Relaxed point defects in Sr2NbO3N (Cmcm)

Each is one defect in a periodic cell, named by the atoms that it adds and removes. Nearby atoms may have rearranged, and its site needn't be the most stable one. Unless it was free, the lattice is the bulk crystal's, which may come from another functional.

Sr in place of one N atom (N11Nb12O36Sr25, charge +5), loosely relaxed in r2SCAN:
84
Lattice="0 0 11.4474 6.2474 -8.6896 5.7237 6.2474 8.6896 5.7237" pbc="T T T"
O 0.123 -0.101 2.951
O 4.189 4.147 4.047
Sr 4.452 1.529 4.161
O 2.029 1.4 4.412
Sr 1.874 -1.192 4.478
O 5.863 -4.186 5.439
N 6.103 -0.079 5.741
O 6.12 2.895 5.721
N 6.1 5.87 5.705
O 0.04 0.037 5.82
O 5.871 -7.345 6.015
O 2.061 -1.316 7.133
Nb 6.122 1.307 7.114
Sr 1.851 1.389 7.074
Nb 6.295 -4.372 7.313
Sr 4.42 -1.562 7.294
Sr 4.452 4.259 7.288
Nb 6.397 7.033 7.32
O 4.188 1.64 7.395
O 4.205 -4.111 7.534
O 6.501 -2.808 8.367
N 6.16 -5.883 8.537
N 6.241 0.014 8.597
O 6.353 2.921 8.597
N 6.848 5.729 8.573
O 0.247 -0.093 8.802
O 10.451 1.201 9.647
Sr 8.011 1.432 9.822
O 4.297 -1.658 9.913
Sr 10.664 -1.341 9.875
O 4.372 4.448 9.852
Sr 1.882 -1.607 9.988
O 8.307 -1.588 10.037
Nb 6.291 -1.323 10.034
Sr 4.438 1.602 10.004
Nb 6.259 -7.144 10.062
Sr 8.099 -4.293 10.103
Sr 4.41 -4.241 10.077
Nb 6.402 4.388 10.052
O 1.968 1.701 10.226
O 8.393 4.03 10.318
O 6.29 -2.941 11.35
O 6.11 2.893 11.442
Sr 10.196 2.906 11.44
N 6.3 5.812 11.431
N 6.187 -5.797 11.454
N 6.305 -0.023 11.463
O 1.914 -1.03 12.396
O 8.394 1.769 12.566
Sr 8.125 -1.709 12.694
Sr 4.38 -1.342 12.711
Nb 6.256 -4.444 12.835
O 8.274 -4.302 12.765
O 4.21 -4.082 12.759
Nb 6.409 1.404 12.847
Sr 1.833 1.428 12.896
Sr 4.438 4.184 12.892
Nb 6.29 7.113 12.864
O 4.375 1.346 13.035
Sr 8.011 4.364 13.077
O 10.577 -1.552 13.208
Sr 10.489 0.823 13.489
O 6.369 -2.792 14.216
N 6.848 0.065 14.319
O 6.356 2.872 14.291
N 6.24 5.775 14.296
N 6.151 -5.697 14.372
Sr 4.236 -3.706 15.123
O 4.329 -1.333 15.407
Nb 6.293 -7.213 15.581
Nb 6.398 -1.241 15.576
Sr 8.077 -4.324 15.725
O 8.21 4.299 15.841
Nb 6.121 4.484 15.786
Sr 10.629 -1.55 15.909
O 10.458 1.187 15.858
Sr 8.045 1.72 15.909
O 8.164 -1.864 16.22
O 8.214 -4.61 18.383
Sr 8.045 4.071 18.437
Sr 10.658 1.339 18.546
O 8.212 1.492 18.5
Sr 8.131 -1.288 18.628
O 10.543 -1.243 18.706

Sr in place of one Nb atom (N12Nb11O36Sr25, charge -3), loosely relaxed in r2SCAN:
84
Lattice="0 0 11.4474 6.2474 -8.6896 5.7237 6.2474 8.6896 5.7237" pbc="T T T"
O 0.171 -0.098 2.901
O 4.184 -1.421 3.891
Sr 4.419 -4.138 4.109
O 4.204 4.198 4.065
Sr 4.406 1.544 4.209
Sr 1.822 -1.349 4.393
O 2.112 1.1 4.768
O 5.943 -2.81 5.535
N 5.35 -5.998 5.573
N 6.058 0.021 5.712
O 6.023 2.871 5.73
N 6.051 5.76 5.736
O 2.042 -1.343 6.949
Sr 6.195 -4.449 7.138
Sr 1.807 1.305 7.19
Nb 6.256 1.328 7.167
Sr 4.446 4.184 7.211
Nb 6.241 7.087 7.164
Sr 4.425 -1.6 7.318
O 4.233 1.549 7.486
O 3.924 -3.914 7.782
O 0.186 -0.063 8.56
N 6.484 0.02 8.593
O 6.443 2.877 8.572
N 6.424 5.75 8.561
N 6.961 -6.036 8.669
O 6.516 -2.795 8.733
O 4.254 4.204 9.705
O 4.244 -1.404 9.921
Sr 10.684 -1.374 9.904
Nb 6.374 -7.142 10.002
Nb 6.333 -1.317 10.028
Sr 4.418 1.546 10.011
Nb 6.255 4.432 10.022
Sr 8.055 -4.191 10.131
Sr 4.385 -4.141 10.079
Sr 1.777 -1.31 10.059
Sr 8.12 1.574 10.094
O 8.293 4.203 10.191
O 1.93 1.458 10.279
O 8.339 -1.508 10.382
N 6.157 -5.77 11.436
O 12.319 -0.062 11.425
O 6.087 2.898 11.412
N 6.136 5.766 11.432
O 6.143 -2.849 11.475
N 6.183 0.054 11.462
O 2.02 -1.361 12.592
O 8.295 -4.207 12.721
O 8.313 1.627 12.671
Sr 1.853 1.194 12.764
Sr 8.065 4.227 12.814
Nb 6.253 -4.474 12.878
Sr 8.05 -1.577 12.877
Sr 4.464 -1.534 12.854
Nb 6.281 1.35 12.882
Sr 4.451 4.22 12.926
Nb 6.267 7.132 12.884
O 4.201 -4.163 12.99
Sr 10.662 1.191 13.032
O 4.226 1.565 13.07
O 10.469 -1.358 13.173
N 6.306 -5.768 14.311
O 6.365 -2.845 14.253
N 6.416 0.05 14.286
O 6.417 2.906 14.33
N 6.397 5.77 14.326
O 10.526 1.359 15.534
Sr 8.096 -4.189 15.724
Nb 6.2 -1.31 15.736
Sr 10.713 -1.335 15.725
Nb 6.237 4.432 15.744
Nb 6.062 -7.132 15.772
Sr 8.073 1.571 15.779
O 8.263 -1.488 15.88
O 8.23 4.186 16.077
O 12.346 -0.073 17.196
O 8.538 -3.98 18.043
O 8.266 1.601 18.29
Sr 8.082 -1.643 18.464
Sr 10.687 1.285 18.541
Sr 8.048 4.201 18.56
O 10.481 -1.372 18.779
O 10.378 1.027 20.93

Sr in place of one Nb atom (N12Nb11O36Sr25, charge -2, atomic moments summing to 0.6 μB), loosely relaxed in r2SCAN:
84
Lattice="0 0 11.4474 6.2474 -8.6896 5.7237 6.2474 8.6896 5.7237" pbc="T T T"
O 0.188 -0.065 2.89
O 4.183 -1.431 3.891
Sr 4.394 -4.12 4.117
O 4.204 4.202 4.087
Sr 4.406 1.539 4.206
Sr 1.826 -1.36 4.397
O 2.105 1.088 4.773
N 5.454 -5.971 5.535
O 5.922 -2.799 5.544
N 6.073 0.029 5.706
O 6.028 2.875 5.729
N 6.072 5.771 5.735
O 2.036 -1.35 6.962
Sr 6.21 -4.421 7.144
Sr 1.841 1.276 7.196
Nb 6.26 1.332 7.166
Sr 4.454 4.188 7.208
Nb 6.249 7.094 7.163
Sr 4.423 -1.607 7.316
O 4.241 1.553 7.475
O 3.928 -3.938 7.762
O 0.179 -0.064 8.548
N 6.481 0.02 8.591
O 6.443 2.883 8.568
N 6.416 5.768 8.567
N 6.921 -6.01 8.722
O 6.543 -2.8 8.747
O 10.38 1.027 9.512
O 4.255 4.198 9.702
O 4.251 -1.434 9.923
Sr 10.675 -1.388 9.913
Nb 6.367 -7.189 10.029
Nb 6.334 -1.311 10.022
Sr 4.431 1.546 10.004
Nb 6.253 4.426 10.019
Sr 4.371 -4.139 10.06
Sr 1.784 -1.332 10.053
Sr 8.108 1.568 10.102
Sr 8.087 -4.164 10.156
O 1.936 1.434 10.228
O 8.29 4.203 10.185
O 8.334 -1.511 10.402
O 12.314 -0.048 11.418
O 6.091 2.898 11.409
N 6.137 5.766 11.427
N 6.188 -5.789 11.467
O 6.141 -2.872 11.472
N 6.182 0.05 11.463
O 2.016 -1.309 12.587
O 8.288 -4.201 12.749
Sr 1.846 1.243 12.746
O 8.311 1.625 12.686
Sr 8.051 4.227 12.817
Nb 6.241 -4.411 12.881
Sr 8.06 -1.553 12.893
Sr 4.452 -1.509 12.853
Nb 6.274 1.349 12.884
Sr 4.458 4.215 12.932
Nb 6.26 7.112 12.885
O 4.198 -4.146 12.983
Sr 10.663 1.233 13.023
O 4.215 1.572 13.057
O 10.482 -1.309 13.165
N 6.255 -5.8 14.261
O 6.363 -2.879 14.274
N 6.392 0.036 14.274
O 6.406 2.903 14.332
N 6.381 5.767 14.327
O 10.531 1.353 15.545
Nb 6.082 -7.183 15.746
Sr 8.108 -4.199 15.727
Sr 10.708 -1.352 15.716
Nb 6.197 -1.305 15.747
Sr 8.066 1.569 15.775
Nb 6.236 4.425 15.751
O 8.256 -1.505 15.856
O 8.232 4.184 16.064
O 12.335 -0.076 17.2
O 8.541 -4.002 18.039
O 8.265 1.608 18.294
Sr 8.082 -1.653 18.455
Sr 10.651 1.247 18.554
Sr 8.042 4.205 18.555
O 10.474 -1.372 18.78

Nb in place of one O atom (N12Nb13O35Sr24, charge +5), loosely relaxed in r2SCAN:
84
Lattice="0 0 11.4474 6.2474 -8.6896 5.7237 6.2474 8.6896 5.7237" pbc="T T T"
O 0.086 0.053 2.84
Sr 4.449 1.626 4.308
O 4.184 -1.588 4.446
Sr 1.834 -1.192 4.381
O 2.018 1.392 4.375
Sr 4.468 -4.127 4.54
O 4.134 4.14 4.476
N 5.942 6.249 5.454
O 0.041 0.033 5.827
O 6.252 3.055 5.802
N 6.311 -5.753 5.867
O 6.318 -2.804 5.854
Sr 4.381 -1.452 7.124
Nb 6.215 1.398 7.154
O 4.212 1.567 7.24
Sr 4.432 4.222 7.222
Nb 6.409 7.266 7.23
Nb 6.416 -4.326 7.315
Sr 1.791 1.392 7.261
O 4.367 -4.03 7.382
O 1.904 -1.23 7.414
N 6.349 5.732 8.38
N 6.358 -0.043 8.54
O 6.287 2.863 8.588
N 6.299 -5.667 8.727
O 7.016 -2.808 8.714
O 8.382 4.15 9.842
O 4.349 -1.613 9.912
Nb 6.432 4.44 9.922
Sr 1.841 -1.371 9.967
Nb 6.252 -1.376 9.983
O 1.931 1.225 9.974
Sr 8.155 1.499 9.991
Sr 4.457 1.565 9.98
O 4.343 4.258 9.972
Nb 6.209 -7.09 10.137
Sr 4.393 -4.23 10.1
O 9.022 -1.293 10.381
Sr 7.976 -4.52 10.473
O 10.519 1.153 10.628
Nb 10.954 -0.883 10.667
N 6.474 -0.027 11.398
O 6.437 2.889 11.366
N 6.438 5.825 11.359
O 6.395 -2.874 11.452
N 6.137 -5.829 11.572
Sr 4.606 3.989 12.485
O 2.041 -1.086 12.611
O 4.324 1.549 12.649
O 4.213 -4.011 12.682
Sr 4.454 -1.508 12.813
O 10.564 -0.969 12.759
Nb 6.341 1.312 12.821
Nb 6.203 7.049 12.821
Sr 8.123 -1.56 12.882
Sr 1.937 1.532 13.04
Sr 8.095 4.24 13.005
Nb 6.105 -4.457 13.054
O 8.171 -4.359 13.051
Sr 10.672 1.545 13.107
O 8.274 1.706 13.108
N 5.93 5.626 14.136
N 6.16 -0.037 14.237
N 5.899 -5.904 14.373
O 6.148 -2.95 14.419
O 6.171 2.903 14.368
O 8.237 -1.524 15.675
Nb 6.177 -1.287 15.696
Sr 10.682 -1.328 15.715
O 10.47 1.286 15.746
Sr 8.013 1.612 15.731
Nb 6.129 4.506 15.712
Sr 8.114 -4.119 15.806
O 8.154 4.471 15.755
Nb 6.264 -7.041 15.917
N 6.19 0.13 17.083
Sr 7.978 -1.2 18.245
O 10.432 -1.355 18.294
O 8.451 -4.39 18.48
O 8.289 1.536 18.529
Sr 10.672 1.211 18.592
Sr 8.133 4.136 18.579
Sr 9.593 -2.82 20.093
O 12.028 -0.302 20.511

Nb in place of one O atom (N12Nb13O35Sr24, charge +7), loosely relaxed in r2SCAN:
84
Lattice="0 0 11.4474 6.2474 -8.6896 5.7237 6.2474 8.6896 5.7237" pbc="T T T"
Sr 1.769 0.941 1.946
Sr 4.395 -4.164 4.245
O 4.228 4.268 4.295
Sr 1.794 -1.401 4.403
O 1.999 1.196 4.399
Sr 4.392 1.7 4.43
O 4.19 -1.686 4.645
O 4.283 -4.42 7.024
Sr 4.409 -1.436 7.144
Nb 6.336 1.345 7.063
Sr 4.411 4.142 7.088
Nb 6.165 -4.406 7.187
Sr 1.822 1.293 7.161
O 4.28 1.516 7.157
O 1.948 -1.274 7.274
Nb 6.134 7.061 7.258
O 6.682 -3.044 8.443
N 6.374 -0.097 8.5
N 6.357 -5.833 8.555
O 6.173 2.916 8.638
N 5.78 5.722 8.648
Sr 4.767 1.248 9.683
O 4.303 -1.727 9.788
O 2.279 1.193 9.786
Sr 1.83 -1.372 9.95
Sr 8.13 1.521 9.943
O 8.192 4.447 9.899
Nb 6.331 -1.399 10.003
Nb 6.288 4.418 10.021
Nb 6.229 -7.125 10.096
Sr 4.405 -4.319 10.112
Sr 10.681 -1.48 10.064
Sr 8.062 -4.233 10.228
O 8.296 -1.57 10.158
O 3.83 3.971 10.387
O 10.574 1.838 10.467
Nb 2.741 2.551 11.039
O 6.19 -2.966 11.377
N 6.148 -0.026 11.4
O 6.275 2.865 11.417
N 6.322 -5.817 11.533
N 6.145 5.757 11.503
O 0.214 0.209 11.565
O 3.829 1.889 12.451
O 10.489 -1.169 12.607
Sr 4.371 -1.669 12.687
Sr 8.078 -1.463 12.782
Nb 6.264 1.372 12.828
Nb 6.233 -4.453 12.912
O 4.223 -4.326 12.851
O 8.247 -4.045 12.887
Nb 6.193 7.131 12.864
O 8.164 1.319 13.027
Sr 10.649 1.286 13.016
Sr 8.044 4.297 12.967
Sr 4.522 4.392 13.075
O 1.928 -1.527 13.184
O 6.054 -2.744 14.219
N 5.63 0.116 14.226
O 6.113 2.899 14.205
N 6.239 5.848 14.367
N 6.369 -5.66 14.508
O 12.338 -0.091 14.456
Sr 7.973 -3.661 15.385
O 8.126 -1.25 15.484
O 8.262 4.159 15.549
Nb 6.024 -1.192 15.586
Sr 8.04 1.556 15.67
Nb 6.163 -7.152 15.789
O 10.464 1.452 15.838
Nb 6.296 4.484 15.776
Sr 10.622 -1.223 15.85
N 6.29 0.076 17.092
O 6.429 -2.979 17.174
O 6.305 2.925 17.179
N 6.318 5.801 17.203
N 7.288 -5.632 17.335
O 12.428 0.026 17.272
Sr 8.015 -1.396 18.464
Sr 10.668 1.405 18.531
O 10.421 -1.34 18.666
Sr 8.049 4.266 18.65
O 8.303 1.648 18.767
O 12.321 0.149 20.199

Nb in place of one O atom (N12Nb13O35Sr24, charge +6, atomic moments summing to 0.7 μB), loosely relaxed in r2SCAN:
84
Lattice="0 0 11.4474 6.2474 -8.6896 5.7237 6.2474 8.6896 5.7237" pbc="T T T"
O 0.079 0.047 2.824
Sr 4.449 1.616 4.309
O 4.19 -1.58 4.45
Sr 1.834 -1.194 4.385
O 2.019 1.388 4.366
Sr 4.467 -4.115 4.543
O 4.14 4.148 4.494
N 5.913 6.296 5.449
O 0.042 0.03 5.823
O 6.256 3.061 5.809
N 6.305 -5.763 5.86
O 6.324 -2.8 5.86
Sr 4.38 -1.451 7.123
Sr 1.798 1.391 7.243
Nb 6.219 1.399 7.151
O 4.216 1.563 7.236
Sr 4.427 4.2 7.239
Nb 6.409 7.221 7.24
Nb 6.416 -4.335 7.296
O 4.37 -4.04 7.382
O 1.897 -1.228 7.418
N 6.351 5.75 8.404
N 6.361 -0.038 8.546
O 6.286 2.87 8.59
N 6.304 -5.665 8.734
O 7.018 -2.811 8.713
O 8.383 4.151 9.825
O 4.35 -1.601 9.92
Sr 1.829 -1.395 9.953
Nb 6.252 -1.382 9.973
O 1.906 1.222 9.952
Sr 4.448 1.545 9.971
Sr 8.153 1.517 9.971
O 4.352 4.246 9.973
Nb 6.435 4.417 9.953
Nb 6.218 -7.094 10.125
Sr 4.391 -4.228 10.093
O 9.038 -1.33 10.332
Sr 7.983 -4.519 10.467
Nb 10.873 -0.866 10.698
O 10.526 1.142 10.68
N 6.519 -0.036 11.395
O 6.454 2.889 11.37
N 6.435 5.818 11.361
O 6.407 -2.87 11.461
N 6.149 -5.829 11.579
Sr 4.611 3.961 12.481
O 2.021 -1.107 12.583
O 4.337 1.524 12.634
O 4.22 -4 12.661
O 10.569 -0.912 12.729
Sr 4.441 -1.495 12.806
Nb 6.356 1.292 12.816
Nb 6.201 7.049 12.829
Sr 8.109 -1.579 12.922
Nb 6.109 -4.431 13.02
Sr 1.938 1.528 13.035
Sr 8.094 4.247 13.02
O 8.171 -4.351 13.052
Sr 10.666 1.593 13.132
O 8.27 1.719 13.132
N 5.935 5.632 14.14
N 6.171 -0.042 14.239
N 5.882 -5.877 14.384
O 6.151 -2.954 14.418
O 6.163 2.918 14.377
O 8.241 -1.526 15.674
Nb 6.178 -1.288 15.702
Sr 10.689 -1.32 15.73
Sr 8.014 1.606 15.735
Nb 6.124 4.492 15.715
Sr 8.119 -4.117 15.805
O 10.476 1.293 15.754
O 8.144 4.494 15.771
Nb 6.254 -7.022 15.864
N 6.196 0.132 17.086
O 10.437 -1.347 18.308
Sr 7.981 -1.193 18.251
O 8.451 -4.415 18.47
O 8.29 1.539 18.539
Sr 10.671 1.219 18.562
Sr 8.146 4.13 18.588
Sr 9.598 -2.863 20.053
O 12.011 -0.281 20.56

Nb in place of one N atom (N11Nb13O36Sr24, charge +2), loosely relaxed in r2SCAN:
84
Lattice="0 0 11.4474 6.2474 -8.6896 5.7237 6.2474 8.6896 5.7237" pbc="T T T"
Sr 3.486 -3.19 3.215
O 2.03 1.46 4.324
Sr 4.47 1.495 4.37
O 4.157 -1.307 4.544
Sr 1.749 -1.054 4.561
O 4.18 4.303 4.598
Nb 4.68 -5.373 4.979
O 0.072 0.07 5.867
O 4.247 -4.516 6.896
Nb 6.322 -4.51 7.127
Sr 4.455 -1.58 7.127
Nb 6.241 1.288 7.133
Sr 1.814 1.4 7.227
O 4.231 1.595 7.162
Sr 4.436 4.236 7.209
Nb 6.504 7.031 7.259
O 1.991 -1.208 7.426
O 6.185 -2.984 8.457
N 6.195 -5.862 8.593
N 6.232 -0.035 8.58
O 6.304 2.937 8.578
N 6.952 5.723 8.647
O 6.285 8.578 8.748
O 8.343 -1.747 9.727
Sr 8.06 1.509 9.934
O 2 1.707 9.889
Sr 4.454 -4.206 10.018
O 4.305 -1.597 10.04
Sr 1.858 -1.49 9.998
Nb 6.38 -1.376 9.968
Sr 4.504 1.579 10
Nb 6.462 4.407 10.023
O 4.423 4.455 9.96
Nb 6.188 -7.11 10.081
Sr 8.033 -4.337 10.075
Sr 10.69 -1.42 10.24
O 8.568 3.915 10.282
O 10.382 1.293 10.567
O 6.413 -2.963 11.428
N 6.528 -0.048 11.423
O 6.319 2.887 11.419
N 6.449 5.792 11.499
N 6.182 -5.83 11.592
O 0.196 0.036 11.582
O 4.12 -4.086 12.509
Sr 4.558 -1.29 12.532
O 4.286 1.456 12.62
Sr 4.492 4.189 12.703
Nb 6.125 -4.39 12.919
O 2.213 -1.178 12.892
Nb 6.332 1.319 12.882
Sr 8.092 4.152 12.927
Nb 6.214 7.111 12.904
Sr 8.07 -1.643 12.999
O 10.624 -1.543 12.997
Sr 10.68 1.095 13.128
Sr 1.915 1.331 13.099
O 8.293 1.631 13.147
O 8.149 -4.328 13.16
O 5.918 -2.686 14.137
N 6.205 0.048 14.343
O 6.053 2.956 14.267
N 6.077 5.857 14.39
N 5.682 -5.378 14.715
O 8.234 -1.681 15.598
O 8.241 4.229 15.622
Sr 8.081 -4.273 15.714
Nb 6.214 -1.387 15.73
Sr 8.027 1.519 15.711
Nb 6.153 4.421 15.716
Sr 10.696 -1.457 15.771
O 10.445 1.219 15.828
Nb 6.328 -7.304 15.896
O 6.244 -3.008 17.081
O 6.269 2.816 17.101
N 6.339 -0.061 17.201
N 6.399 5.762 17.242
O 8.27 -4.657 18.331
Sr 8.012 3.992 18.299
O 10.462 -1.38 18.356
Sr 10.664 1.263 18.542
Sr 8.059 -1.549 18.565
O 8.288 1.516 18.671
O 12.209 0.126 20.13

Nb in place of one N atom (N11Nb13O36Sr24, charge +6), loosely relaxed in r2SCAN:
84
Lattice="0 0 11.4474 6.2474 -8.6896 5.7237 6.2474 8.6896 5.7237" pbc="T T T"
O 0.074 0.002 2.942
Sr 4.255 -3.567 4.012
O 4.302 -1.173 4.108
O 4.235 4.234 4.07
O 1.983 1.54 4.345
Sr 4.481 1.532 4.257
Sr 1.821 -1.123 4.384
N 6.155 5.901 5.646
O 6.036 -2.96 5.715
O 6.174 2.941 5.723
O 0.043 0.012 5.766
O 5.782 -7.688 5.859
O 4.422 -5.059 6.371
Sr 1.882 1.4 6.917
Sr 4.487 -1.313 7.02
O 2.132 -1.295 7.067
O 4.215 1.52 7.073
Nb 6.154 -4.337 7.241
Nb 6.205 1.349 7.174
Nb 6.322 7.125 7.231
Sr 4.433 4.231 7.271
O 5.785 -2.987 8.48
N 6.724 5.815 8.523
N 6.027 -5.784 8.607
N 6.154 -0.052 8.588
O 6.175 2.913 8.56
O 0.371 0.006 8.701
O 9.966 0.837 9.61
O 8.154 -1.891 9.798
Sr 10.58 -1.538 9.868
O 4.381 4.546 9.874
Sr 8.068 -4.396 10.033
Sr 1.937 -1.722 9.994
Sr 7.74 1.494 9.954
O 8.417 3.894 10.042
Nb 6.383 4.452 10.014
Nb 6.158 -7.122 10.106
Nb 6.214 -1.365 10.055
Sr 4.469 1.614 10.108
Sr 4.435 -4.235 10.296
O 4.272 -1.712 10.287
O 2.171 2.097 10.555
Nb 10.667 2.271 10.593
O 6.123 2.935 11.418
N 6.462 5.793 11.398
O 6.427 -3.076 11.503
N 6.312 -0.085 11.462
N 6.097 -5.87 11.657
O 1.856 -0.888 12.371
O 8.356 1.673 12.432
Sr 8.089 -1.627 12.777
Sr 4.348 -1.299 12.819
Sr 8.167 4.145 12.779
Nb 6.405 1.373 12.928
Sr 4.485 4.215 12.902
Nb 6.391 7.058 12.877
Nb 6.207 -4.416 12.96
O 4.225 -3.977 12.959
O 10.543 -1.412 13.044
O 4.368 1.415 13.017
Sr 1.849 1.481 13.086
O 8.193 -4.626 13.189
Sr 10.456 1.084 13.432
O 6.392 -2.806 14.313
N 6.755 0.052 14.304
O 6.439 2.89 14.266
N 6.381 5.734 14.252
N 5.768 -5.697 14.851
Nb 6.759 -7.25 15.653
Nb 6.444 -1.245 15.713
Sr 8.142 -4.121 15.76
Nb 6.223 4.451 15.794
Sr 10.736 -1.455 15.855
O 10.431 1.192 15.889
O 8.298 4.285 15.87
Sr 8.059 1.676 15.96
O 8.337 -1.677 16.098
N 6.305 0.037 17.163
O 8.075 -4.421 18.535
Sr 8.116 -1.449 18.639
Sr 10.647 1.186 18.638
O 8.228 1.581 18.555
Sr 8.103 4.105 18.59
O 10.601 -1.376 18.689

N in place of one O atom (N33Nb32O95Sr64, charge -1), loosely relaxed in r2SCAN:
224
Lattice="0 11.5861 11.4474 0 -11.5861 11.4474 12.4947 0 11.4474" pbc="T T T"
Sr 1.794 -1.331 4.26
O 2.033 1.312 4.287
N 6.246 0 5.723
Sr 1.787 -4.497 7.127
Sr 4.434 -1.587 7.149
O 2.029 -1.289 7.167
Sr 1.796 1.311 7.158
Nb 6.245 1.341 7.155
O 4.215 1.601 7.151
O 2.03 4.501 7.152
O 6.242 -2.897 8.584
N 6.241 -0.001 8.585
O 6.244 2.896 8.586
Sr 1.795 -7.138 10
O 2.028 -4.508 10.026
Sr 4.434 -4.214 10.014
O 4.213 -1.605 10.015
O 8.269 -1.602 10.017
Sr 1.793 -1.314 10.009
Nb 6.24 -1.341 10.016
O 2.032 1.299 10.019
Sr 4.439 1.589 10.016
Sr 8.047 1.587 10.012
O 4.214 4.195 10.017
Sr 1.796 4.485 10.022
O 2.033 7.096 9.992
Nb 0 7.352 10.021
Nb 0 -10.109 10.094
N 0.001 -8.664 11.428
N 6.246 -5.793 11.447
O 6.24 -2.898 11.445
N 6.239 0 11.447
O 6.24 2.898 11.448
O 0 5.79 11.436
N 6.246 5.793 11.447
O -0.001 -5.791 11.458
N 0.007 8.664 11.466
Nb 0.001 10.109 12.8
Sr 1.811 -10.263 12.936
Sr 4.442 -7.378 12.877
O 2.032 -7.1 12.899
Sr 1.796 -4.486 12.871
Nb 6.244 -4.452 12.877
O 4.213 -4.197 12.877
O 8.27 -4.193 12.872
Sr 4.439 -1.589 12.878
Sr 8.047 -1.588 12.88
O 2.032 -1.299 12.874
Sr 1.793 1.314 12.884
Nb 6.24 1.341 12.878
Sr 10.681 1.321 12.928
O 4.213 1.604 12.878
O 8.269 1.602 12.876
Sr 4.434 4.214 12.88
Sr 8.049 4.207 12.877
O 2.028 4.507 12.867
Sr 1.796 7.137 12.894
Nb 6.247 7.134 12.877
O 4.221 7.393 12.872
O 10.445 -1.328 12.957
O 2.048 10.261 12.976
O 6.248 -8.69 14.31
N 6.243 -5.793 14.308
O 6.243 -2.896 14.307
N 12.489 -2.906 14.325
N 6.241 0.001 14.309
O 6.242 2.896 14.309
N 12.49 2.887 14.307
N 6.247 5.793 14.308
O 6.247 8.69 14.307
O 12.489 -0.018 14.357
Sr 4.443 -10.001 15.745
O 4.216 -7.393 15.74
O 8.274 -7.392 15.742
Sr 1.795 -7.113 15.736
Nb 6.247 -7.134 15.739
O 2.031 -4.503 15.741
O 10.448 -4.496 15.742
Sr 4.44 -4.208 15.738
Sr 8.051 -4.209 15.739
Nb 12.492 -4.221 15.705
O 4.215 -1.602 15.742
O 8.268 -1.601 15.744
Sr 1.796 -1.31 15.735
Nb 6.246 -1.341 15.739
Sr 10.697 -1.331 15.708
O 2.03 1.289 15.726
O 10.455 1.31 15.739
Sr 4.434 1.588 15.745
Sr 8.047 1.586 15.744
Nb 12.49 1.555 15.748
O 4.217 4.194 15.743
O 8.275 4.194 15.739
Nb 6.244 4.452 15.74
Sr 10.695 4.474 15.736
O 2.043 7.091 15.74
Sr 4.44 7.378 15.74
Sr 8.051 7.378 15.738
O 4.223 9.985 15.748
Sr 1.788 4.496 15.767
O 6.241 -8.689 17.17
N 6.243 -5.793 17.17
O 12.493 -5.793 17.171
O 6.242 -2.897 17.17
N 12.493 -2.893 17.186
O -0.001 -0.016 17.154
N 6.246 0 17.17
O 12.493 0.016 17.187
O 6.25 2.897 17.17
N 12.491 2.901 17.172
N 6.248 5.793 17.17
O 12.493 5.793 17.171
O 6.25 8.689 17.171
O 8.268 -9.985 18.596
Sr 4.44 -7.379 18.603
Sr 8.051 -7.378 18.601
O 10.447 -7.09 18.599
Sr 1.796 -4.474 18.605
Nb 6.247 -4.453 18.601
Sr 10.703 -4.496 18.574
O 4.216 -4.193 18.601
O 8.274 -4.194 18.599
Sr 4.444 -1.585 18.596
Sr 8.056 -1.588 18.596
Nb 12.493 -1.562 18.587
O 2.034 -1.31 18.607
O 10.461 -1.289 18.614
Sr 1.794 1.331 18.634
Nb 6.246 1.34 18.602
Sr 10.694 1.31 18.606
O 4.223 1.6 18.594
O 8.276 1.602 18.6
Sr 4.44 4.208 18.602
Sr 8.051 4.207 18.603
Nb 12.492 4.238 18.607
O 2.042 4.494 18.601
O 10.46 4.503 18.6
Nb 6.244 7.134 18.601
Sr 10.695 7.112 18.605
O 4.217 7.392 18.598
O 8.275 7.392 18.603
Sr 8.047 10 18.597
N 6.243 -5.793 20.033
O 12.492 -5.786 20.034
O 6.248 -2.896 20.031
N 12.493 -2.888 20.05
N 6.249 -0.001 20.032
O 12.493 0.005 20.041
O 6.247 2.896 20.034
N 12.492 2.899 20.03
N 6.247 5.793 20.033
O 12.491 5.796 20.03
O 10.444 -10.261 21.383
Sr 10.696 -7.139 21.45
Sr 1.811 -1.322 21.406
O 2.048 1.328 21.369
O 10.46 7.102 21.449
Sr 10.681 10.263 21.412
O 8.27 -7.393 21.468
Nb 6.244 -7.134 21.463
O 10.463 -4.507 21.475
Sr 4.442 -4.208 21.464
Sr 8.057 -4.214 21.46
Nb 12.493 -4.239 21.452
O 4.221 -1.603 21.467
O 8.278 -1.604 21.462
Nb 6.25 -1.341 21.463
Sr 10.698 -1.314 21.457
O 10.459 1.299 21.467
Sr 4.445 1.588 21.46
Sr 8.052 1.589 21.463
Nb 12.493 1.559 21.468
O 4.221 4.193 21.47
O 8.277 4.197 21.464
Nb 6.247 4.452 21.464
Sr 10.695 4.486 21.471
Sr 8.049 7.378 21.464
O 6.251 -2.898 22.892
N 12.493 -2.901 22.901
N 0.005 0 22.895
N 6.252 0 22.894
O 12.493 0 22.894
O 6.251 2.898 22.896
N 12.493 2.9 22.888
Nb 12.493 -7.352 24.32
O 10.459 -7.099 24.342
Sr 10.696 -4.486 24.318
O 8.277 -4.196 24.324
Sr 4.445 -1.587 24.33
Sr 8.052 -1.59 24.325
Nb 12.493 -1.56 24.32
O 10.459 -1.3 24.321
Nb 6.25 1.341 24.325
Sr 10.698 1.313 24.332
O 4.221 1.602 24.322
O 8.278 1.604 24.326
Sr 8.057 4.214 24.327
Nb 12.493 4.239 24.336
O 10.463 4.508 24.313
Sr 10.696 7.139 24.338
O 12.493 -0.005 25.748
N 12.493 2.887 25.739
O 12.492 -5.796 25.758
N 12.493 -2.899 25.759
N 6.249 0.001 25.757
O 12.493 5.786 25.755
O 10.46 -4.502 27.189
Nb 12.493 -4.238 27.182
O 8.276 -1.602 27.188
Nb 6.246 -1.341 27.187
Sr 10.695 -1.311 27.183
O 10.461 1.289 27.175
Sr 8.057 1.587 27.192
Nb 12.493 1.562 27.201
Sr 10.703 4.496 27.214
N 12.493 -2.902 28.616
N 12.492 2.893 28.603
Nb 12.492 -1.556 30.041
O 10.456 -1.311 30.05
Sr 10.697 1.33 30.081
Nb 12.492 4.22 30.084
O 12.49 0.018 31.432
N 12.492 -2.888 31.481
N 12.49 2.905 31.464
